Relaxed point defects in BaSr2Mg2Cu2P4 (P-3)

Each is one defect in a periodic cell, named by the atoms that it adds and removes. Nearby atoms may have rearranged, and its site needn't be the most stable one. Unless it was free, the lattice is the bulk crystal's, which may come from another functional.

One P vacancy (Ba9Cu18Mg18P35Sr18, charge +1), loosely relaxed in r2SCAN:
98
Lattice="10.9696 6.3333 0 0 12.6667 0 0 0 16.1046" pbc="T T T"
Mg 1.233 2.055 0.921
Mg 4.894 4.232 0.929
Mg 1.214 6.298 0.93
Mg 8.529 6.307 0.927
Mg 4.852 8.454 0.919
Mg 1.25 10.583 0.886
Mg 8.562 10.56 0.93
Mg 4.877 12.632 0.883
Mg 8.514 14.779 0.933
P 2.481 4.171 1.711
P 6.074 6.37 1.708
P 2.415 8.433 1.7
P 9.759 8.382 1.715
P 6.117 10.551 1.702
P 9.736 12.698 1.712
P 6.034 14.727 1.709
P 9.817 16.904 1.708
Ba 0.002 4.21 3.728
Sr 3.655 6.339 3.745
Sr 7.309 8.446 3.713
Ba 3.653 10.567 3.744
Sr 7.312 12.672 3.733
Sr 10.961 14.779 3.712
Ba 7.321 16.875 3.732
Sr 3.688 2.176 3.807
Sr 10.886 6.338 3.83
P 1.246 2.1 5.876
Cu 2.438 4.216 5.895
P 4.861 4.201 5.888
P 1.197 6.356 5.889
Cu 6.102 6.361 5.891
P 8.503 6.354 5.891
Cu 2.395 8.441 5.886
P 4.893 8.446 5.872
Cu 9.703 8.455 5.896
P 1.198 10.533 5.869
Cu 6.11 10.53 5.886
P 8.508 10.526 5.886
Cu 2.441 12.692 5.859
P 4.852 12.695 5.868
Cu 9.759 12.686 5.892
Cu 6.085 14.776 5.895
P 8.559 14.769 5.901
Cu 9.759 16.842 5.896
Sr 3.65 10.557 8.042
Sr 10.962 10.561 8.04
Sr 7.313 16.887 8.047
Sr 3.658 2.113 8.078
Ba 3.654 6.336 8.053
Ba 10.966 6.332 8.059
Sr 7.311 8.446 8.076
Ba 7.312 12.666 8.051
Sr 10.967 14.774 8.073
Cu 1.202 2.142 10.212
P 2.406 4.23 10.202
Cu 4.908 4.226 10.211
Cu 1.207 6.313 10.212
P 6.111 6.312 10.218
Cu 8.519 6.312 10.212
P 2.454 8.474 10.212
Cu 4.863 8.468 10.211
P 9.768 8.477 10.213
Cu 1.246 10.555 10.212
P 6.066 10.56 10.202
Cu 8.563 10.557 10.212
P 2.453 12.645 10.212
Cu 4.865 12.645 10.212
P 9.766 12.644 10.218
P 6.113 14.807 10.213
Cu 8.518 14.804 10.212
P 9.721 16.892 10.205
Sr 10.958 18.99 12.347
Ba 3.651 2.124 12.355
Sr 0.005 4.219 12.385
Sr 3.65 6.324 12.364
Ba 7.323 8.455 12.37
Sr 3.664 10.542 12.359
Sr 7.324 12.659 12.358
Ba 10.964 14.78 12.37
Sr 7.324 16.885 12.384
P 1.193 2.081 14.415
P 4.898 4.252 14.398
P 1.237 6.285 14.404
P 8.547 6.295 14.395
P 4.835 8.444 14.387
P 1.245 10.582 14.381
P 8.566 10.578 14.402
P 4.898 12.619 14.39
P 8.491 14.778 14.408
Mg 2.459 12.661 15.084
Mg 2.458 4.193 15.172
Mg 6.095 6.355 15.168
Mg 2.42 8.422 15.161
Mg 9.736 8.421 15.173
Mg 6.125 10.523 15.159
Mg 9.753 12.683 15.174
Mg 6.073 14.772 15.161
Mg 9.765 16.876 15.163

One Ba vacancy (Ba8Cu18Mg18P36Sr18, charge -2), loosely relaxed in r2SCAN:
98
Lattice="10.9696 6.3333 0 0 12.6667 0 0 0 16.1046" pbc="T T T"
Mg 4.888 4.232 0.929
Mg 8.536 6.314 0.93
Mg 8.514 14.779 0.933
Mg 1.16 2.193 1.012
Mg 1.172 6.236 1.009
Mg 4.855 8.454 0.953
Mg 1.236 10.563 0.95
Mg 8.635 10.559 1.009
Mg 4.873 12.642 0.952
P 2.499 4.214 1.69
P 6.078 6.367 1.7
P 2.403 8.395 1.709
P 9.717 8.391 1.691
P 6.15 10.548 1.707
P 2.412 12.711 1.707
P 9.72 12.715 1.691
P 6.067 14.743 1.7
P 9.79 16.879 1.698
Sr 0 0.099 3.724
Sr 3.568 2.152 3.707
Sr 3.571 6.282 3.726
Sr 7.393 8.486 3.708
Ba 3.661 10.547 3.728
Sr 7.402 12.622 3.725
Sr 10.956 14.672 3.707
Ba 7.316 16.875 3.708
Cu 2.344 4.201 5.826
Cu 6.107 6.359 5.841
Cu 9.776 8.518 5.832
Cu 9.806 12.583 5.827
Cu 6.055 14.77 5.843
Cu 9.77 16.85 5.84
P 1.243 2.106 5.94
P 4.842 4.19 5.857
P 1.196 6.34 5.927
P 8.523 6.36 5.851
Cu 2.387 8.421 5.887
P 4.904 8.433 5.881
P 1.197 10.52 5.873
Cu 6.126 10.522 5.889
P 8.521 10.52 5.931
Cu 2.445 12.702 5.888
P 4.86 12.685 5.88
P 8.565 14.754 5.866
Sr 3.639 2.132 8.023
Sr -0.001 4.221 7.967
Sr 7.311 4.22 7.992
Ba 3.651 6.314 8.018
Ba 10.956 6.344 8.017
Sr 7.341 8.448 8.024
Sr 3.655 10.557 8.01
Ba 7.335 12.672 8.017
Sr 10.962 14.749 8.025
Cu 1.202 2.143 10.209
P 2.411 4.232 10.216
Cu 4.905 4.224 10.208
Cu 1.205 6.308 10.209
P 6.112 6.312 10.205
Cu 8.521 6.315 10.21
P 2.46 8.475 10.212
Cu 4.864 8.471 10.206
P 9.77 8.472 10.225
Cu 1.247 10.556 10.205
P 6.064 10.565 10.204
Cu 8.57 10.558 10.208
P 2.451 12.642 10.213
Cu 4.864 12.649 10.207
P 9.766 12.646 10.225
P 6.111 14.808 10.205
Cu 8.519 14.804 10.209
P 9.721 16.894 10.195
Sr 0 0.001 12.368
Ba 3.648 2.12 12.376
Sr 0.006 4.224 12.398
Sr 3.647 6.325 12.367
Ba 0.001 8.448 12.376
Ba 7.313 8.459 12.376
Sr 3.661 10.556 12.393
Sr 7.319 12.656 12.367
Sr 7.318 16.887 12.375
P 1.174 2.119 14.395
P 4.908 4.256 14.371
P 1.234 6.292 14.394
P 8.546 6.289 14.371
P 4.831 8.451 14.404
P 1.25 10.586 14.403
P 8.563 10.586 14.392
P 4.888 12.624 14.404
P 8.485 14.785 14.374
Mg 2.466 4.209 15.193
Mg 6.097 6.355 15.17
Mg 2.404 8.408 15.194
Mg 9.727 8.423 15.196
Mg 6.142 10.543 15.193
Mg 2.423 12.712 15.195
Mg 9.746 12.694 15.195
Mg 6.071 14.766 15.171
Mg 9.769 16.873 15.168

One Sr vacancy (Ba9Cu18Mg18P36Sr17, charge -2), relaxed in r2SCAN:
98
Lattice="10.9696 6.3333 0 0 12.6667 0 0 0 16.1046" pbc="T T T"
Mg 8.54 10.572 0.916
Mg 4.887 12.647 0.916
Mg 8.511 14.772 0.914
Mg 1.155 2.054 0.963
Mg 4.901 4.232 0.958
Mg 1.215 6.302 0.958
Mg 8.611 6.301 0.964
Mg 4.851 8.457 0.957
Mg 1.202 10.637 0.964
P 9.69 8.456 1.631
P 2.479 12.707 1.63
P 9.767 16.824 1.629
P 2.471 4.196 1.71
P 6.096 6.371 1.709
P 2.399 8.424 1.709
P 6.122 10.549 1.708
P 9.737 12.689 1.71
P 6.077 14.751 1.709
Sr 7.376 8.41 3.713
Ba 10.962 10.435 3.734
Ba 3.563 10.609 3.734
Sr 7.312 12.663 3.721
Sr 3.597 14.729 3.714
Sr 10.96 14.845 3.716
Ba 7.41 16.938 3.734
Sr 3.655 6.329 3.751
Cu 6.099 10.522 5.843
Cu 9.768 12.679 5.844
Cu 6.064 14.781 5.844
Cu 2.454 4.188 5.898
P 4.864 4.192 5.861
P 1.197 6.341 5.864
Cu 6.106 6.353 5.898
Cu 2.394 8.438 5.899
P 4.897 8.442 5.877
Cu 9.737 8.385 5.906
P 8.513 10.512 5.868
Cu 2.388 12.693 5.904
P 4.853 12.688 5.865
P 8.565 14.77 5.865
Cu 9.795 16.91 5.906
P 1.269 2.14 6.023
P 8.469 6.35 6.021
P 1.221 10.487 6.021
Ba 0 0.002 8.029
Ba 3.657 6.335 8.031
Sr 7.316 8.446 8.048
Sr 10.967 10.546 8.017
Sr 3.647 10.564 8.012
Ba 7.312 12.664 8.017
Sr 3.659 14.774 8.05
Sr 10.962 14.781 8.047
Sr 7.323 16.89 8.014
Cu 1.205 2.138 10.213
P 2.413 4.237 10.221
Cu 4.906 4.229 10.209
Cu 1.212 6.315 10.209
P 6.103 6.313 10.225
Cu 8.521 6.312 10.212
P 2.46 8.47 10.226
Cu 4.859 8.471 10.209
P 9.766 8.478 10.232
Cu 1.248 10.559 10.212
P 6.065 10.562 10.2
Cu 8.565 10.558 10.208
P 2.458 12.646 10.232
Cu 4.864 12.646 10.208
P 9.768 12.647 10.203
P 6.111 14.808 10.202
Cu 8.517 14.806 10.208
P 9.721 16.892 10.227
Sr 7.313 12.666 12.346
Sr 0.001 -0.001 12.369
Ba 3.657 2.116 12.366
Sr 0.003 4.219 12.38
Sr 7.316 4.227 12.382
Sr 3.658 6.335 12.381
Ba 0.006 8.445 12.366
Ba 7.305 8.441 12.366
Sr 3.653 10.556 12.38
P 1.174 2.116 14.374
P 4.899 4.256 14.408
P 1.237 6.293 14.409
P 8.55 6.291 14.374
P 4.832 8.447 14.409
P 1.245 10.59 14.373
P 8.544 10.602 14.357
P 4.911 12.63 14.357
P 8.483 14.763 14.357
Mg 2.447 4.188 15.192
Mg 6.119 6.356 15.191
Mg 9.715 8.449 15.163
Mg 2.403 8.452 15.191
Mg 6.109 10.543 15.169
Mg 2.461 12.692 15.162
Mg 9.752 12.684 15.169
Mg 6.076 14.767 15.168
Mg 9.762 16.853 15.163

One Mg vacancy (Ba9Cu18Mg17P36Sr18, charge -2), loosely relaxed in r2SCAN:
98
Lattice="10.9696 6.3333 0 0 12.6667 0 0 0 16.1046" pbc="T T T"
Mg 1.187 2.086 0.94
Mg 4.936 4.201 0.938
Mg 1.219 6.308 0.933
Mg 8.527 6.307 0.938
Mg 4.894 8.469 0.948
Mg 8.534 10.537 0.94
Mg 1.228 10.605 0.947
Mg 8.474 14.809 0.943
P 2.481 4.219 1.704
P 6.074 6.358 1.709
P 2.41 8.409 1.711
P 9.724 8.407 1.711
P 9.738 12.702 1.706
P 6.095 14.788 1.742
P 9.783 16.878 1.708
P 6.188 10.476 1.755
P 2.323 12.708 1.765
Ba 3.703 10.61 3.611
Sr 7.236 12.663 3.605
Sr 3.682 14.706 3.596
Ba -0.001 4.207 3.711
Sr 3.661 6.339 3.715
Sr 10.962 6.335 3.712
Sr 7.307 8.437 3.691
Sr 10.963 14.778 3.697
Ba 7.319 16.877 3.715
P 1.248 2.105 5.903
Cu 2.459 4.177 5.865
P 4.854 4.189 5.887
P 1.203 6.356 5.874
Cu 6.104 6.356 5.886
P 8.512 6.356 5.903
P 4.899 8.444 5.891
Cu 9.717 8.444 5.889
Cu 2.42 8.458 5.858
P 1.208 10.525 5.881
Cu 6.103 10.533 5.875
P 8.513 10.528 5.889
Cu 2.453 12.686 5.878
P 4.857 12.687 5.901
Cu 9.748 12.682 5.865
Cu 6.058 14.771 5.88
P 8.562 14.767 5.899
Cu 9.767 16.858 5.887
Sr 7.313 4.228 8.026
Ba 3.657 6.338 8.035
Ba 10.961 6.334 8.043
Sr 0.003 8.445 8.05
Sr 3.655 10.559 8.016
Sr 10.968 10.56 8.019
Ba 7.316 12.669 8.037
Sr 7.315 8.446 8.057
Sr 3.659 14.775 8.052
Cu 1.199 2.143 10.212
P 2.401 4.24 10.192
Cu 4.91 4.234 10.21
Cu 1.208 6.321 10.21
P 6.111 6.318 10.231
Cu 8.52 6.319 10.238
P 2.451 8.473 10.215
Cu 4.864 8.468 10.212
P 9.766 8.475 10.232
Cu 1.243 10.56 10.212
P 6.071 10.551 10.166
Cu 8.567 10.557 10.211
P 2.448 12.648 10.188
Cu 4.863 12.645 10.206
P 9.774 12.652 10.212
P 6.113 14.82 10.186
Cu 8.519 14.815 10.212
P 9.721 16.9 10.216
Ba 3.65 2.127 12.381
Sr 0.004 4.223 12.419
Sr 3.659 6.33 12.398
Ba 7.296 8.485 12.424
Sr 3.662 10.558 12.388
Sr 0.029 12.663 12.42
Sr 7.314 12.663 12.368
Ba 10.962 14.798 12.408
Sr 7.306 16.87 12.433
P 4.904 12.613 14.132
P 1.202 2.091 14.413
P 4.907 4.225 14.407
P 1.238 6.299 14.398
P 8.549 6.297 14.403
P 4.835 8.462 14.416
P 1.266 10.605 14.418
P 8.544 10.594 14.41
P 8.467 14.773 14.409
Mg 2.465 4.196 15.182
Mg 6.076 6.349 15.183
Mg 2.423 8.447 15.19
Mg 9.743 8.445 15.182
Mg 9.741 12.691 15.184
Mg 9.776 16.861 15.181
Mg 6.022 10.709 15.299
Mg 2.657 12.677 15.306
Mg 5.983 14.577 15.287

One Cu vacancy (Ba9Cu17Mg18P36Sr18, charge -1), loosely relaxed in r2SCAN:
98
Lattice="10.9696 6.3333 0 0 12.6667 0 0 0 16.1046" pbc="T T T"
Mg 4.891 4.229 0.942
Mg 1.221 6.314 0.936
Mg 8.533 6.308 0.942
Mg 8.539 10.563 0.938
Mg 8.502 14.797 0.934
Mg 1.194 2.126 0.953
Mg 4.843 8.469 0.956
Mg 1.241 10.571 0.953
Mg 4.862 12.642 0.957
P 2.48 4.216 1.709
P 6.073 6.373 1.704
P 2.41 8.422 1.721
P 9.72 8.406 1.711
P 6.116 10.552 1.721
P 2.41 12.709 1.722
P 9.727 12.706 1.683
P 6.057 14.746 1.709
P 9.791 16.889 1.709
Sr 3.654 6.339 3.742
Sr 7.304 8.447 3.724
Ba 10.955 10.556 3.715
Sr 7.318 12.668 3.741
Sr 10.945 14.757 3.717
Ba 7.314 16.878 3.725
Ba 3.591 10.642 3.849
Sr 0.059 12.67 3.834
Sr 3.613 14.718 3.827
P 1.187 2.219 5.91
Cu 2.421 4.239 5.885
P 4.857 4.188 5.887
P 1.203 6.335 5.889
P 8.52 6.348 5.89
Cu 6.108 6.352 5.889
Cu 2.381 8.386 5.883
P 4.902 8.436 5.891
Cu 9.713 8.469 5.892
P 1.11 10.37 5.886
Cu 6.136 10.534 5.886
P 8.509 10.516 5.886
P 4.993 12.69 5.87
Cu 9.759 12.677 5.89
Cu 6.121 14.769 5.889
P 8.544 14.76 5.896
Cu 9.724 16.811 5.891
Sr 3.622 10.609 7.931
Ba 0.112 12.654 7.927
Sr 3.628 14.715 7.95
Sr -0.001 4.219 8.026
Ba 3.658 6.33 8.049
Sr 7.318 16.889 8.03
Sr 7.324 8.44 8.057
Ba 7.332 12.658 8.058
Sr 10.965 14.758 8.062
Cu 1.215 2.127 10.198
P 2.415 4.224 10.205
Cu 4.9 4.213 10.201
Cu 1.213 6.311 10.216
P 6.119 6.311 10.208
Cu 8.552 6.318 10.189
P 2.464 8.48 10.212
Cu 4.858 8.487 10.2
P 9.783 8.458 10.2
Cu 8.573 10.547 10.213
Cu 1.258 10.561 10.197
P 6.063 10.561 10.2
P 2.463 12.642 10.194
Cu 4.863 12.646 10.202
P 9.774 12.643 10.236
P 6.111 14.807 10.213
Cu 8.521 14.816 10.214
P 9.738 16.909 10.191
Sr 0.002 12.661 12.347
Ba 3.651 2.117 12.364
Sr 0.01 4.217 12.379
Sr 7.321 4.228 12.373
Sr 3.658 6.328 12.357
Ba 7.314 8.45 12.363
Ba -0.001 8.463 12.367
Sr 3.661 10.557 12.376
Sr 7.312 12.661 12.36
P 1.177 2.114 14.403
P 4.9 4.255 14.392
P 1.237 6.302 14.395
P 8.548 6.298 14.394
P 4.833 8.451 14.398
P 1.245 10.593 14.402
P 8.552 10.585 14.396
P 4.887 12.63 14.404
P 8.487 14.786 14.392
Mg 2.457 4.21 15.174
Mg 6.093 6.359 15.176
Mg 2.418 8.439 15.182
Mg 9.728 8.432 15.177
Mg 6.107 10.542 15.181
Mg 2.436 12.693 15.183
Mg 9.75 12.69 15.164
Mg 6.068 14.767 15.176
Mg 9.771 16.879 15.175

One interstitial P atom (Ba9Cu18Mg18P37Sr18, charge +1), loosely relaxed in r2SCAN:
100
Lattice="10.9696 6.3333 0 0 12.6667 0 0 0 16.1046" pbc="T T T"
Mg 1.186 2.11 0.904
Mg 4.89 4.189 0.922
Mg 1.197 6.28 0.907
Mg 8.518 6.274 0.936
Mg 4.826 8.365 0.899
Mg 1.23 10.54 0.908
Mg 8.54 10.509 0.871
Mg 4.836 12.593 0.866
Mg 8.486 14.77 0.919
P 6.086 10.447 1.608
P 2.463 4.201 1.695
P 6.073 6.305 1.726
P 2.393 8.378 1.691
P 9.713 8.39 1.694
P 2.404 12.676 1.673
P 9.709 12.668 1.675
P 6.034 14.695 1.66
P 9.783 16.857 1.704
Sr 7.191 12.446 3.411
Sr 0.016 8.453 3.647
Sr 3.588 14.737 3.63
Sr 0.03 0.04 3.656
Sr 3.645 6.326 3.704
Sr 7.287 8.411 3.682
Ba 3.65 10.512 3.691
Ba 10.941 10.549 3.689
Ba 7.352 16.773 3.758
P 7.637 14.17 5.54
P 1.218 2.094 5.898
Cu 2.334 4.239 5.897
P 4.759 4.211 5.877
P 1.176 6.366 5.903
Cu 6.126 6.367 5.893
P 8.528 6.418 5.87
P 4.901 8.435 5.903
Cu 2.411 8.456 5.896
Cu 9.735 8.503 5.896
P 8.492 10.515 5.879
P 1.281 10.597 5.916
Cu 6.108 10.569 5.891
P 4.705 12.634 5.909
Cu 2.404 12.686 5.897
Cu 9.694 12.774 5.87
Cu 5.56 14.772 5.91
Cu 9.936 17.237 5.853
P 9.305 15.184 6.209
Ba 0.015 0.019 8.129
Ba 3.662 6.339 8.083
Sr 7.31 8.446 8.093
Sr 3.67 10.559 8.071
Sr 10.939 10.567 8.081
Ba 7.297 12.65 8.145
Sr 7.331 16.827 8.051
Sr 3.567 2.093 8.156
Sr 0.226 8.441 8.32
P 2.418 4.219 10.221
Cu 4.915 4.21 10.214
P 6.129 6.293 10.189
Cu 8.519 6.281 10.222
Cu 4.89 8.444 10.249
P 9.767 8.476 10.244
P 6.071 10.542 10.235
P 9.783 12.634 10.242
P 6.117 14.806 10.226
Cu 8.541 14.798 10.231
Cu 1.19 2.138 10.27
Cu 1.22 6.254 10.282
P 2.513 8.468 10.305
Cu 8.563 10.536 10.258
Cu 1.283 10.576 10.292
P 2.461 12.643 10.262
Cu 4.857 12.627 10.259
P 9.742 16.898 10.268
Ba 3.661 2.115 12.399
Sr 3.662 6.297 12.392
Ba 0 8.432 12.413
Ba 7.31 8.41 12.39
Sr 3.665 10.53 12.42
Sr 10.968 10.539 12.421
Sr 7.314 12.647 12.384
Sr 7.321 16.866 12.401
Sr 10.958 18.976 12.403
P 1.169 2.096 14.39
P 4.896 4.23 14.39
P 1.226 6.267 14.392
P 8.54 6.264 14.407
P 4.82 8.389 14.382
P 1.237 10.566 14.398
P 8.547 10.555 14.374
P 4.883 12.593 14.371
P 8.478 14.759 14.396
Mg 6.093 10.484 15.124
Mg 2.423 12.67 15.149
Mg 2.457 4.188 15.164
Mg 6.097 6.311 15.175
Mg 2.402 8.405 15.156
Mg 9.72 8.395 15.159
Mg 9.736 12.665 15.153
Mg 6.056 14.736 15.156
Mg 9.762 16.847 15.17

One interstitial P atom (Ba9Cu18Mg18P37Sr18, charge -1), loosely relaxed in r2SCAN:
100
Lattice="10.9696 6.3333 0 0 12.6667 0 0 0 16.1046" pbc="T T T"
Mg 1.197 2.111 0.907
Mg 4.901 4.207 0.899
Mg 1.199 6.288 0.888
Mg 8.526 6.289 0.909
Mg 4.825 8.398 0.88
Mg 8.547 10.53 0.854
Mg 1.232 10.55 0.906
Mg 4.851 12.62 0.862
Mg 8.505 14.776 0.925
P 6.097 10.473 1.599
P 9.724 12.659 1.62
P 6.051 14.718 1.639
P 2.479 4.207 1.667
P 6.072 6.334 1.679
P 2.392 8.381 1.669
P 9.719 8.396 1.666
P 2.416 12.685 1.666
P 9.791 16.871 1.673
Sr 7.206 12.474 3.473
Sr 3.65 6.312 3.707
Sr 7.314 8.411 3.677
Ba 3.635 10.524 3.674
Ba 10.965 10.522 3.669
Sr 0.005 12.668 3.724
Sr 3.655 14.748 3.673
Sr 10.941 14.768 3.704
Ba 7.379 16.869 3.767
P 8.333 14.277 5.161
Cu 9.749 12.504 5.694
Cu 5.986 14.673 5.693
Cu 2.454 4.183 5.845
P 4.864 4.166 5.849
Cu 6.105 10.517 5.843
Cu 2.445 12.673 5.85
P 1.25 2.101 5.863
P 1.185 6.345 5.865
Cu 6.113 6.384 5.853
P 8.526 6.423 5.861
Cu 2.413 8.449 5.85
P 4.896 8.43 5.87
Cu 9.731 8.445 5.861
P 8.51 10.455 5.864
P 1.233 10.563 5.851
P 4.814 12.632 5.856
Cu 9.861 17.104 6.078
P 8.776 15.313 6.94
Ba 3.65 6.341 8.025
Sr 7.324 8.497 8.048
Sr 3.682 10.588 8.012
Sr 10.959 10.568 7.985
Ba 7.361 12.744 7.952
Sr 3.687 14.77 8.011
Ba 0.015 0.03 8.075
Sr 7.14 4.491 8.183
Sr 0.242 8.443 8.178
Cu 8.531 14.896 10.059
Cu 1.216 2.163 10.206
P 2.412 4.238 10.19
Cu 4.849 4.242 10.24
Cu 1.215 6.282 10.224
Cu 4.883 8.515 10.216
P 9.776 8.516 10.211
Cu 1.277 10.609 10.238
P 6.091 10.609 10.18
Cu 8.573 10.603 10.189
P 2.476 12.674 10.203
Cu 4.891 12.681 10.192
P 9.788 12.661 10.2
P 6.1 14.843 10.224
P 6.073 6.39 10.279
Cu 8.541 6.387 10.251
P 2.508 8.504 10.259
P 9.741 16.973 10.286
Sr 7.341 12.715 12.301
Ba 10.933 14.8 12.343
Sr 0.003 0.006 12.368
Ba 3.649 2.127 12.367
Sr 0.002 4.23 12.37
Sr 3.648 6.336 12.365
Ba 7.326 8.482 12.368
Sr 3.668 10.571 12.367
Sr 7.332 16.884 12.359
P 8.553 10.586 14.346
P 4.89 12.619 14.349
P 1.176 2.115 14.379
P 4.901 4.252 14.365
P 1.23 6.291 14.357
P 8.546 6.295 14.374
P 4.82 8.428 14.358
P 1.242 10.582 14.373
P 8.488 14.784 14.372
Mg 2.462 4.208 15.139
Mg 6.1 6.342 15.138
Mg 2.398 8.425 15.133
Mg 9.726 8.422 15.139
Mg 6.102 10.519 15.106
Mg 2.431 12.681 15.138
Mg 9.741 12.687 15.129
Mg 6.073 14.757 15.136
Mg 9.766 16.868 15.143

One interstitial P atom (Ba9Cu18Mg18P37Sr18, charge -3), relaxed in r2SCAN:
100
Lattice="10.9696 6.3333 0 0 12.6667 0 0 0 16.1046" pbc="T T T"
Mg 1.31 2.12 0.926
Mg 4.85 4.149 0.929
Mg 8.535 6.311 0.924
Mg 4.858 8.458 0.923
Mg 8.552 10.562 0.927
Mg 4.82 12.736 0.928
Mg 1.23 6.306 0.963
Mg 1.227 10.56 0.964
Mg 8.509 14.779 0.961
P 6.078 6.363 1.681
P 2.417 8.416 1.705
P 9.746 8.411 1.686
P 6.124 10.563 1.683
P 9.743 12.691 1.703
P 9.775 16.874 1.706
P 2.431 4.352 1.916
P 2.32 12.581 1.89
P 6.219 14.72 1.913
Sr 3.661 14.772 3.644
Ba 7.304 4.254 3.734
Sr 3.663 6.343 3.737
Sr 0.001 8.44 3.713
Sr 7.316 8.441 3.693
Ba 3.674 10.54 3.738
Ba 10.949 10.549 3.734
Sr 7.323 12.645 3.738
Sr 10.953 18.983 3.741
P 1.25 2.104 5.908
Cu 2.457 4.185 5.883
P 4.862 4.187 5.916
P 1.193 6.351 5.924
Cu 6.108 6.355 5.902
P 8.519 6.354 5.912
Cu 2.399 8.436 5.902
P 4.906 8.432 5.911
Cu 9.721 8.441 5.9
P 1.204 10.512 5.925
Cu 6.11 10.52 5.9
P 8.512 10.519 5.912
Cu 2.455 12.691 5.883
P 4.858 12.682 5.904
Cu 9.764 12.689 5.903
Cu 6.057 14.773 5.881
P 8.568 14.774 5.923
Cu 9.765 16.853 5.9
Sr 0.011 4.214 8.038
Sr 7.305 4.216 8.039
Sr 3.66 10.564 8.038
Ba 3.656 6.321 8.055
Sr 7.314 8.442 8.059
Ba 0.012 12.67 8.053
Ba 7.303 12.673 8.053
Sr 3.658 14.776 8.078
Sr 10.967 14.776 8.08
Cu 1.213 2.135 10.233
P 2.412 4.224 10.21
Cu 4.903 4.222 10.23
Cu 1.207 6.307 10.212
P 6.121 6.327 10.169
Cu 8.523 6.324 10.201
P 2.452 8.476 10.201
Cu 4.868 8.473 10.201
P 9.755 8.48 10.169
P 6.071 10.55 10.169
Cu 1.255 10.561 10.212
Cu 8.556 10.555 10.199
P 2.459 12.652 10.203
Cu 4.863 12.652 10.23
P 9.768 12.65 10.201
P 6.106 14.809 10.208
Cu 8.512 14.808 10.213
P 9.723 16.895 10.2
Sr 7.323 4.244 12.38
Sr 10.961 6.329 12.372
Sr 3.666 6.361 12.365
Ba 0.001 8.441 12.382
Ba 7.313 8.441 12.378
Sr 3.657 10.541 12.387
Sr 10.954 10.558 12.385
Sr 7.329 12.656 12.372
Ba 3.661 2.113 12.476
P 1.007 2.106 14.186
P 4.988 4.416 14.193
P 4.979 12.481 14.181
P 1.241 6.284 14.416
P 8.554 6.29 14.406
P 4.829 8.462 14.407
P 1.243 10.583 14.419
P 8.568 10.596 14.411
P 8.484 14.785 14.417
Mg 2.502 4.15 15.13
Mg 6.104 6.378 15.147
Mg 2.465 12.742 15.142
Mg 6.006 14.768 15.128
Mg 2.418 8.429 15.184
Mg 9.721 8.429 15.15
Mg 6.123 10.539 15.151
Mg 9.756 12.692 15.185
Mg 9.767 16.873 15.186
P 3.664 2.114 16.017

One interstitial P atom (Ba9Cu18Mg18P37Sr18, charge -2, atomic moments summing to 0.4 μB), loosely relaxed in r2SCAN:
100
Lattice="10.9696 6.3333 0 0 12.6667 0 0 0 16.1046" pbc="T T T"
Mg 4.854 4.224 0.898
Mg 8.543 6.312 0.927
Mg 4.854 8.461 0.923
Mg 8.556 10.561 0.929
Mg 4.812 12.672 0.907
Mg 8.48 14.779 0.938
Mg 1.3 2.115 0.96
Mg 1.212 6.317 0.963
Mg 1.21 10.538 0.969
P 6.087 6.376 1.683
P 2.416 8.41 1.708
P 9.749 8.413 1.693
P 6.129 10.557 1.682
P 9.723 12.703 1.706
P 9.757 16.86 1.706
P 6.121 14.732 1.828
P 2.435 4.354 1.9
P 2.317 12.565 1.888
Sr 3.642 2.103 3.687
Ba 7.298 4.248 3.728
Sr 3.664 6.35 3.742
Sr 0.003 8.438 3.715
Sr 7.318 8.443 3.696
Ba 3.673 10.531 3.739
Ba 10.95 10.549 3.734
Sr 7.307 12.65 3.734
Sr 10.948 18.98 3.747
P 1.245 2.103 5.909
Cu 2.453 4.19 5.889
P 4.86 4.187 5.91
P 1.191 6.351 5.92
Cu 6.106 6.354 5.899
P 8.514 6.352 5.9
Cu 2.398 8.436 5.903
P 4.908 8.432 5.911
Cu 9.717 8.44 5.898
P 1.202 10.51 5.925
Cu 6.109 10.52 5.899
P 8.509 10.52 5.902
Cu 2.449 12.682 5.891
P 4.856 12.68 5.901
Cu 9.761 12.688 5.897
Cu 6.058 14.772 5.884
P 8.563 14.771 5.903
Cu 9.765 16.85 5.898
Sr 0.008 4.216 8.038
Sr 7.307 4.22 8.037
Sr 3.659 10.561 8.038
Ba 3.657 6.325 8.054
Sr 0 8.441 8.078
Sr 7.314 8.443 8.062
Ba 0.007 12.669 8.055
Ba 7.307 12.671 8.052
Sr 3.658 14.776 8.074
Cu 1.212 2.137 10.227
P 2.414 4.227 10.208
Cu 4.91 4.227 10.217
Cu 1.209 6.311 10.212
P 6.124 6.327 10.17
Cu 8.526 6.324 10.205
P 2.453 8.477 10.205
Cu 4.868 8.472 10.2
P 9.763 8.48 10.191
Cu 1.254 10.56 10.212
P 6.073 10.55 10.17
Cu 8.559 10.555 10.204
Cu 4.865 12.647 10.219
P 9.771 12.649 10.208
P 2.459 12.65 10.205
P 6.113 14.81 10.203
Cu 8.517 14.808 10.212
P 9.727 16.895 10.206
Sr 0.002 4.225 12.386
Sr 7.328 4.248 12.376
Sr 3.668 6.364 12.361
Ba 7.307 8.444 12.375
Sr 3.657 10.538 12.382
Sr 0.005 12.661 12.373
Sr 7.328 12.654 12.364
Ba 3.678 14.782 12.424
Ba 10.968 14.774 12.384
P 4.989 4.423 14.209
P 4.972 12.488 14.199
P 1.109 2.108 14.268
P 1.236 6.289 14.417
P 8.577 6.306 14.401
P 4.831 8.465 14.404
P 1.237 10.574 14.418
P 8.583 10.582 14.403
P 8.477 14.785 14.409
Mg 6.124 6.399 15.141
Mg 6.136 10.53 15.147
Mg 6.002 14.772 15.109
Mg 2.514 4.2 15.173
Mg 2.419 8.427 15.184
Mg 9.755 8.431 15.168
Mg 2.469 12.684 15.183
Mg 9.75 12.693 15.18
Mg 9.762 16.871 15.182
P 3.66 14.775 16.053
